Relaxed structures: amorphous La56Hf44 oxynitride with 13% N

A learned potential made each cell by melting and quenching, and DFT then relaxed it at 0 K.

A cell of the glass, with its volume free (Hf17La22N8O55), relaxed in r2SCAN+rVV10:
102
Lattice="11.6688 0 0 0 11.6688 0 0 0 11.6688" pbc="T T T"
La 2.234 6.305 0.025
Hf 7.001 11.097 0.251
La 7.235 7.816 0.409
La 10.6 0.408 0.517
O 2.012 8.658 0.473
O 3.002 11.473 0.512
N 0.447 4.862 0.735
O 6.625 3.369 1.065
O 0.797 1.51 1.249
O 3.541 2.562 1.201
O 5.875 9.684 1.179
O 9.668 5.967 1.301
La 10.826 8.386 1.386
Hf 5.347 1.792 1.588
O 7.134 0.58 2.043
O 3.454 6.588 2.007
La 3.649 9.533 2.106
O 9.999 3.23 2.2
La 5.214 4.968 2.158
Hf 2.438 1.059 2.281
O 6.488 6.771 2.256
O 8.758 8.317 2.339
O 11.057 10.481 2.276
Hf 11.067 4.899 2.47
O 4.426 0.27 2.588
O 0.187 7.055 2.953
O 2.002 10.983 3.164
La 8.118 2.858 3.323
O 5.518 2.71 3.418
Hf 8.087 6.854 3.48
O 2.443 2.317 3.856
O 0.727 4.643 4.031
O 7.236 4.951 3.987
La 2.353 6.3 4.003
Hf 0.247 10.545 4.078
O 9.889 6.003 4.182
La 6.094 11.489 4.183
O 4.775 9.286 4.294
O 4.322 5.033 4.355
O 11.241 0.668 4.611
O 1.357 8.778 4.592
Hf 4.102 2.879 4.97
Hf 11.301 7.54 4.973
N 10.372 9.332 5.043
O 9.715 3.212 5.118
N 7.45 7.475 5.295
O 4.602 1 5.391
La 0.595 2.712 5.367
O 7.449 1.562 5.524
Hf 5.94 5.508 5.641
Hf 5.751 8.691 5.899
O 7.409 10.214 5.886
Hf 9.52 5.026 5.96
La 9.495 0.617 6.081
O 1.244 6.803 6.172
Hf 8.843 8.699 6.348
N 5.312 3.755 6.436
O 1.53 11.07 6.537
O 2.736 2.792 6.599
O 7.72 4.773 6.778
N 5.013 6.967 6.815
N 10.097 7.011 6.771
La 2.274 8.96 6.751
Hf 6.912 2.724 7.171
O 10.932 4.362 7.227
La 3.574 0.436 7.294
N 4.938 9.991 7.291
O 11.229 1.671 7.366
O 9.578 10.576 7.807
O 5.831 1.318 8.148
O 8.674 2.218 8.178
La 0.367 6.342 8.221
O 7.736 8.505 8.18
La 6.99 10.948 8.238
O 0.391 8.932 8.42
La 0.239 11.474 8.515
La 4.033 3.763 8.571
Hf 10.515 3.022 8.788
La 7.466 6.07 8.852
O 6.343 3.905 9.001
La 4.648 8.385 9.106
O 2.452 7.476 9.431
N 2.778 10.392 9.375
O 3.192 1.63 9.559
La 9.78 8.899 9.586
O 0.103 4.45 9.708
O 11.337 1.666 10.096
O 9.238 4.164 10.1
O 5.725 10.45 10.21
O 5.92 6.904 10.329
Hf 1.475 9.12 10.266
O 8.943 6.871 10.441
Hf 3.944 0.02 10.533
O 3.105 4.557 10.471
La 7.456 2.692 10.636
O 11.551 7.235 10.708
O 11.45 10.289 10.763
O 8.452 0.694 11.104
La 1.546 2.929 11.193
Hf 10.479 5.496 11.153
O 5.67 1.017 11.388
O 8.473 9.731 11.423

A cell of the glass, with its volume free (Hf17La22N8O55), relaxed in r2SCAN+rVV10:
102
Lattice="11.6994 0 0 0 11.6994 0 0 0 11.6994" pbc="T T T"
O 2.961 11.068 0.053
O 0.437 8.935 0.2
Hf 0.949 10.841 0.176
N 11.363 0.708 0.528
La 4.15 1.549 0.486
O 11.164 3.571 0.489
O 3.382 7.899 0.53
O 5.449 9.437 0.543
Hf 10.173 8.196 0.585
O 8.638 6.987 0.93
Hf 1.553 7.163 0.922
O 1.985 2.15 0.995
O 11.33 6.432 1.103
Hf 9.387 2.486 1.197
N 8.063 4.011 1.546
La 7.361 9.133 1.571
O 2.222 5.513 1.776
O 4.641 3.448 2.021
O 8.297 1.1 2.232
O 1.428 10.927 2.164
La 4.774 5.925 2.255
La 3.678 9.707 2.281
Hf 0.485 1.125 2.495
O 10.116 9.149 2.475
Hf 8.195 5.797 2.594
O 1.52 8.252 2.715
La 0.123 4.707 2.796
O 4.283 0.976 2.907
N 6.837 7.291 2.87
O 10.741 2.561 2.969
La 6.691 2.637 3.115
Hf 0.104 9.71 3.368
O 4.209 7.856 3.526
Hf 3.437 2.884 3.619
O 9.857 5.799 3.668
O 6.373 10.18 3.705
O 1.505 2.417 3.787
La 8.62 11.25 3.919
N 11.187 11.651 3.866
O 6.713 4.789 3.986
O 3.559 4.837 4.257
O 2.889 10.292 4.747
La 2.462 7.128 4.767
O 7.154 1.198 4.88
La 6.475 8.131 4.976
La 4.934 11.662 5.109
O 0.665 5.547 5.174
O 4.469 2.456 5.253
N 0.153 9.016 5.265
La 10.97 1.777 5.396
O 8.817 9.115 5.439
La 10.416 6.893 5.686
La 5.329 4.658 5.979
O 9.27 0.207 6.141
O 4.647 6.867 6.2
Hf 1.661 10.036 6.254
O 9.303 2.967 6.513
O 8.145 6.263 6.759
Hf 9.987 10.035 6.763
Hf 7.698 1.62 6.87
O 5.432 9.475 6.861
O 0.987 2.223 6.965
O 5.828 0.646 7.129
O 0.061 11.156 7.137
N 2.249 8.331 7.193
La 1.177 4.456 7.322
N 6.813 3.448 7.597
Hf 8.63 4.553 7.619
Hf 4.173 8.096 7.709
O 10.65 8.289 7.684
O 2.734 11.46 7.71
O 10.713 5.248 7.789
O 3.435 4.257 7.976
Hf 0.99 0.807 8.339
La 4.639 2.245 8.373
O 8.797 10.001 8.364
O 7.942 0.78 8.631
La 6.467 10.629 8.683
La 8.604 7.681 8.952
La 0.685 8.322 9.25
O 4.182 6.822 9.268
O 11.276 1.49 9.534
O 8.58 5.201 9.545
O 4.098 9.348 9.471
Hf 3.239 11.087 9.732
O 6.617 8.407 9.772
O 1.096 10.665 9.795
O 4.925 0.386 9.937
O 2.298 1.403 9.889
O 1.063 3.935 9.881
La 9.401 0.23 10.323
La 3.297 5.003 10.306
O 10.421 7.512 10.338
O 4.829 3.19 10.572
La 10.873 5.227 10.555
O 1.397 6.568 10.592
La 7.083 4.037 10.943
Hf 4.997 7.93 10.887
N 8.563 2.214 11.11
Hf 0.69 2.319 11.119
O 5.401 6.068 11.603
O 9.067 9.721 11.568

A cell of the glass, with its volume free (Hf17La20N8O52), relaxed in r2SCAN+rVV10:
97
Lattice="11.2652 0 0 0 11.2652 0 0 0 11.2652" pbc="T T T"
O 7.782 8.938 0.054
O 2.222 6.07 0.304
O 5.254 10.419 0.423
O 7.807 0.383 0.492
N 2.032 0.54 0.66
La 4.128 4.537 0.841
O 5.278 7.633 0.772
O 0.899 8.79 1.294
O 9.551 5.194 1.359
O 6.399 4.934 1.499
La 9.829 8.362 1.454
Hf 8.116 3.649 1.686
Hf 6.54 9.306 1.698
La 4.195 0.805 1.918
N 9.501 2.033 1.88
La 2.793 7.719 2.043
O 7.634 7.441 2.107
O 0.64 3.729 2.167
La 0.558 1.287 2.349
O 6.763 2.27 2.392
Hf 8.064 0.684 2.651
O 8.498 9.931 2.674
O 3.798 2.917 2.85
Hf 6.044 6.54 2.869
O 6.176 10.975 2.89
O 4.034 5.813 2.972
Hf 10.495 4.943 3.121
O 1.026 6.09 3.249
O 5.342 8.401 3.253
O 3.116 10.555 3.372
O 8.477 4.326 3.565
O 0.061 10.544 3.601
La 2.229 4.127 3.99
O 10.012 6.793 4.07
La 5.803 3.377 4.361
O 8.989 1.102 4.51
O 2.381 8.062 4.489
O 1.264 1.771 4.591
Hf 1.69 10.021 4.617
O 6.26 5.897 4.728
O 10.873 4.004 4.942
La 5.232 10.129 4.944
Hf 0.544 6.931 5.093
La 9.514 9.783 5.07
O 5.319 1.229 5.467
Hf 10.635 1.917 5.475
La 8.501 5.318 5.768
La 4.046 6.695 5.796
O 0.364 8.794 5.844
O 4.037 3.971 5.886
O 1.822 5.59 5.972
N 7.43 10.172 6.01
O 2.789 10.528 6.244
La 3.143 1.622 6.344
O 7.003 3.585 6.281
N 10.743 0.148 6.541
O 5.412 8.366 6.534
O 10.737 6.215 6.68
La 7.483 1.11 6.783
O 8.417 7.293 6.965
O 9.517 2.618 7.112
O 0.851 2.519 7.316
Hf 0.592 4.562 7.487
Hf 7.135 8.736 7.469
O 3.255 7.433 7.942
La 1.569 9.211 7.915
La 5.274 4.102 8.076
Hf 10.842 1.078 8.281
O 4.004 1.907 8.405
Hf 9.954 6.986 8.507
O 6.738 2.463 8.64
O 9.362 9.031 8.558
N 10.205 4.81 8.76
O 7.379 5.027 8.808
Hf 8.595 3.484 8.867
O 0.648 7.219 8.931
O 6.715 10.373 8.929
N 1.846 4.554 9.077
O 6.494 7.652 9.109
O 1.129 11.249 9.146
N 8.953 0.93 9.198
Hf 2.597 6.357 9.558
O 4.468 5.54 9.932
La 2.322 2.09 9.959
La 4.85 8.873 9.998
Hf 8.634 10.176 9.97
O 2.495 8.93 10.192
La 6.136 1.115 10.301
O 11.162 2.395 10.304
O 9.617 6.911 10.531
La 7.266 6.427 10.829
O 8.388 3.257 10.895
La 11.205 4.896 10.944
Hf 1.134 10.222 11.118
Hf 9.619 1.376 11.176
O 4.366 2.395 11.245
N 10.336 10.606 11.229

A cell of the glass, with its volume free (Hf17La22N8O55), relaxed in r2SCAN+rVV10:
102
Lattice="11.5136 0 0 0 11.5136 0 0 0 11.5136" pbc="T T T"
N 2.69 3.899 0.005
O 10.145 2.813 0.062
O 4.933 8.399 0.122
N 6.574 2.033 0.239
O 2.134 9.48 0.24
Hf 4.579 3.014 0.26
O 10.775 7.919 0.489
Hf 10.475 0.699 0.644
La 2.476 0.213 1.122
O 0.781 1.796 1.096
Hf 8.249 3.241 1.064
La 8.608 9.004 1.075
O 6.731 10.632 1.108
O 4.864 4.927 1.342
Hf 2.79 5.327 1.488
O 0.74 4.96 1.583
O 11.311 10.722 1.75
Hf 11.236 3.31 1.976
O 7.141 6.802 1.958
O 4.082 2.078 2.052
La 0.859 8.495 2.118
N 9.498 4.591 2.178
O 9.503 1.666 2.262
La 5.348 8.713 2.349
La 6.177 0.996 2.577
O 7.084 3.227 2.791
O 2.236 6.814 2.852
Hf 8.788 6.336 3.123
O 3.248 9.255 3.162
O 3.081 4.369 3.264
N 2.262 0.509 3.412
N 8.802 8.521 3.525
O 10.791 6.807 3.605
La 5.587 4.89 3.686
Hf 2.757 2.428 3.824
N 0.46 2.766 3.808
O 5.65 10.514 3.804
La 11.501 0.185 4.09
La 0.818 5.161 4.308
O 4.807 7.131 4.374
La 8.905 2.855 4.461
O 0.78 9.111 4.506
O 7.356 1.08 4.619
Hf 2.932 7.801 4.579
O 8.013 5.391 4.657
Hf 10.413 8.414 4.905
O 4.493 1.998 5.049
La 3.679 10.992 4.965
La 7.606 10.069 5.085
O 9.912 10.255 5.59
O 2.223 3.335 5.7
O 10.348 1.522 5.767
O 1.84 6.591 5.769
O 5.106 4.675 5.972
O 1.304 0.408 6.215
O 3.255 8.982 6.161
Hf 6.325 1.596 6.327
O 11.149 4.341 6.354
Hf 0.487 2.396 6.527
O 10.177 7.3 6.513
N 7.753 2.939 6.786
Hf 3.767 3.573 6.94
La 8.829 5.159 6.926
N 6.861 8.67 6.907
La 5.265 6.888 7.03
O 7.213 11.486 7.086
O 4.6 11.373 7.179
La 1.384 9.866 7.305
La 0.631 6.217 7.787
La 9.498 0.457 7.853
O 5.123 2.359 7.946
O 3.274 5.238 7.948
Hf 5.978 10.06 8.149
O 2.477 2.309 8.2
O 11.139 2.123 8.274
O 7.063 5.926 8.32
O 10.671 9.77 8.383
La 8.672 8.126 8.511
O 4.753 8.478 8.846
Hf 3.781 0.781 8.872
O 10.012 6.062 8.896
La 7.002 3.344 9.204
O 1.673 8.057 9.157
O 2.684 10.606 9.206
O 7.547 10.001 9.437
O 8.165 1.357 9.53
O 0.971 4.914 9.66
O 5.435 11.456 9.735
Hf 2.985 5.128 9.98
La 0.944 2.532 10.162
O 4.997 4.374 10.157
Hf 3.347 8.645 10.321
La 0.08 9.561 10.436
O 0.157 0.31 10.567
Hf 7.155 0.124 10.792
O 3.509 1.499 10.788
O 8.321 7.46 10.845
O 7.963 4.601 11.137
La 10.178 5.743 11.128
La 6.276 6.368 11.15
O 3.046 6.668 11.214
O 9.126 10.968 11.407

A cell of the glass, with its volume free (Hf17La22N8O55), relaxed in r2SCAN+rVV10:
102
Lattice="11.6023 0 0 0 11.6023 0 0 0 11.6023" pbc="T T T"
O 3.459 5.816 0.116
O 8.183 2.468 0.307
La 4.253 10.295 0.391
O 0.788 6.474 0.508
N 9.697 6.298 0.666
O 0.675 1.292 0.763
O 7.308 8.074 1.041
La 5.197 6.928 1.124
O 9.114 11.55 1.092
Hf 2.049 4.956 1.324
O 3.243 3.233 1.407
O 0.084 9.275 1.44
O 5.948 4.538 1.636
O 6.361 11.595 1.638
Hf 6.681 2.756 1.707
La 10.162 2.337 1.766
Hf 11.012 7.426 1.762
O 0.756 3.634 2.242
O 3.921 8.863 2.213
O 3.313 0.18 2.308
Hf 2.012 1.869 2.355
La 8.099 5.722 2.529
La 8.085 9.893 2.462
N 8.246 3.285 2.905
O 2.999 5.661 2.964
O 9.407 7.918 3.002
O 5.574 2.022 3.235
La 1.555 9.953 3.282
Hf 5.043 0.154 3.445
O 0.109 6.534 3.356
O 0.755 0.551 3.451
O 6.081 6.449 3.702
La 4.604 4.059 3.77
O 2.54 2.779 4.14
O 9.559 10.848 4.077
O 6.342 10.397 4.225
O 10.716 2.681 4.276
La 4.032 7.374 4.418
La 0.777 4.582 4.476
N 9.169 5.476 4.646
Hf 10.795 0.698 4.823
Hf 10.209 7.327 4.818
O 0.068 8.835 4.839
Hf 8.872 3.421 4.992
O 2.855 9.268 5.115
O 4.154 0.41 5.19
O 6.906 3.723 5.416
O 9.024 1.253 5.844
O 2.397 6.381 5.841
O 4.623 4.972 5.894
La 7.105 6.338 5.927
La 8.104 10.568 5.886
O 8.787 8.145 6.006
La 2.313 1.662 6.358
N 0.201 0.509 6.536
O 11.106 6.508 6.547
O 5.375 7.912 6.452
La 1.346 8.216 6.637
La 4.485 10.127 6.612
N 1.286 3.981 6.756
O 9.701 3.723 6.965
Hf 5.899 3.598 7.154
Hf 3.068 4.912 7.213
Hf 11.277 4.697 7.751
O 6.462 10.823 7.811
N 4.01 3.105 7.874
O 9.234 10.306 7.883
O 3.186 0.08 7.979
La 10.087 1.316 8.021
N 6.526 5.221 8.085
O 2.957 9.048 8.25
La 9.996 7.941 8.301
O 6.865 2.356 8.409
O 3.376 5.935 8.896
La 5.421 7.223 8.892
O 0.361 9.181 8.891
Hf 1.742 10.675 9.004
La 5.039 1.064 9.134
O 11.345 3.153 9.068
O 7.557 8.187 9.098
O 0.428 6.13 9.173
Hf 7.773 10.202 9.24
O 0.29 0.465 9.634
N 9.417 5.912 9.611
La 7.847 4.146 9.799
O 8.77 0.257 10.015
O 2.795 1.82 10.276
La 2.174 7.502 10.273
O 6.269 10.889 10.539
Hf 0.871 2.288 10.59
La 3.94 3.819 10.583
O 9.315 9.083 10.634
O 2.197 10.166 10.83
Hf 11.007 5.314 10.872
O 6.678 6.042 10.856
O 4.445 8.262 10.882
O 1.537 4.177 10.998
Hf 8.318 7.276 11.01
O 5.801 2.041 11.261
La 10.889 10.685 11.316
O 10.632 3.461 11.457
Hf 7.503 0.611 11.557

A cell of the glass, with its volume free (Hf17La22N8O55), relaxed in r2SCAN+rVV10:
102
Lattice="11.6776 0 0 0 11.6776 0 0 0 11.6776" pbc="T T T"
O 8.261 9.683 0.238
O 5.878 0.076 0.335
O 3.421 4.035 0.324
Hf 4.482 5.835 0.299
La 5.538 9.39 0.272
O 10.695 1.428 0.574
N 9.033 4.556 0.636
O 3.558 7.664 0.65
Hf 4.027 0.867 0.849
O 6.234 4.935 0.769
La 8.593 0.403 0.891
O 11.058 6.663 1.023
O 3.478 10.628 1.29
O 2.246 1.687 1.62
O 7.374 2.252 1.554
La 0.606 0.074 1.67
O 1.111 9.032 1.741
O 1.131 4.295 1.848
La 1.618 6.558 1.778
O 8.014 6.863 1.758
O 4.711 2.323 2.115
Hf 9.728 5.847 2.173
O 3.907 5.438 2.318
Hf 2.919 3.498 2.396
O 5.937 9.116 2.472
O 10.149 10.765 2.585
La 8.195 9.069 2.652
Hf 6.293 1.84 3.306
La 6.18 5.56 3.284
O 7.937 0.511 3.489
O 9.993 7.72 3.551
La 4.233 10.148 3.757
O 1.844 11.376 3.814
O 10.212 4.957 3.906
O 1.25 6.632 4.045
O 11.045 1.501 4.145
La 0.736 9.006 4.209
N 6.697 3.517 4.313
O 3.097 3.486 4.441
Hf 9.699 11.635 4.407
N 5.23 0.53 4.605
O 7.654 6.995 4.755
O 5.004 6.681 4.957
O 8.709 9.876 5.082
Hf 0.866 0.7 5.15
La 8.919 3.319 5.208
O 2.757 9.16 5.236
Hf 11.616 5.769 5.304
Hf 9.293 7.987 5.48
N 11.333 10.817 5.607
O 5.698 9.365 5.689
O 8.934 1.037 6.045
La 3.564 5.362 6.047
La 6.887 11.38 6.127
La 4.105 1.895 6.234
Hf 6.319 7.483 6.267
N 11.112 7.479 6.269
O 10.586 4.38 6.505
O 1.738 1.566 6.718
O 1.382 5.358 6.668
O 8.242 7.667 7.217
La 3.712 9.571 7.308
O 8.128 3.744 7.467
O 6.234 1.936 7.594
N 5.794 5.789 7.55
Hf 11.242 10.39 7.65
O 4.066 0.104 7.852
La 0.588 3.46 7.909
O 3.296 7.265 7.861
O 4.008 3.594 8.015
O 1.387 9.917 8.058
O 5.793 8.527 8.161
Hf 6.29 3.896 8.319
O 11.228 0.486 8.422
La 1.019 7.268 8.406
La 9.049 1.574 8.488
La 9.459 5.444 8.506
O 7.633 11.13 8.466
Hf 4.929 6.882 9.014
O 10.326 9.22 8.985
O 11.67 5.497 9.207
La 7.951 8.981 9.208
O 10.334 3.25 9.344
La 1.958 0.323 9.375
La 5.732 0.664 9.582
O 1.571 2.864 9.894
O 7.55 4.803 9.906
Hf 3.528 3.361 10.119
O 3.826 5.524 10.069
O 5.68 3.12 10.165
O 3.707 9.805 10.219
O 9.103 7.177 10.378
N 3.681 1.328 10.626
O 7.989 1.684 10.597
O 1.154 7.956 10.719
N 5.986 7.197 10.855
O 0.991 10.76 11.198
Hf 7.713 6.241 11.448
La 10.776 8.632 11.413
La 11.314 3.512 11.523
Hf 7.395 3.354 11.605
Hf 2.36 9.3 11.631
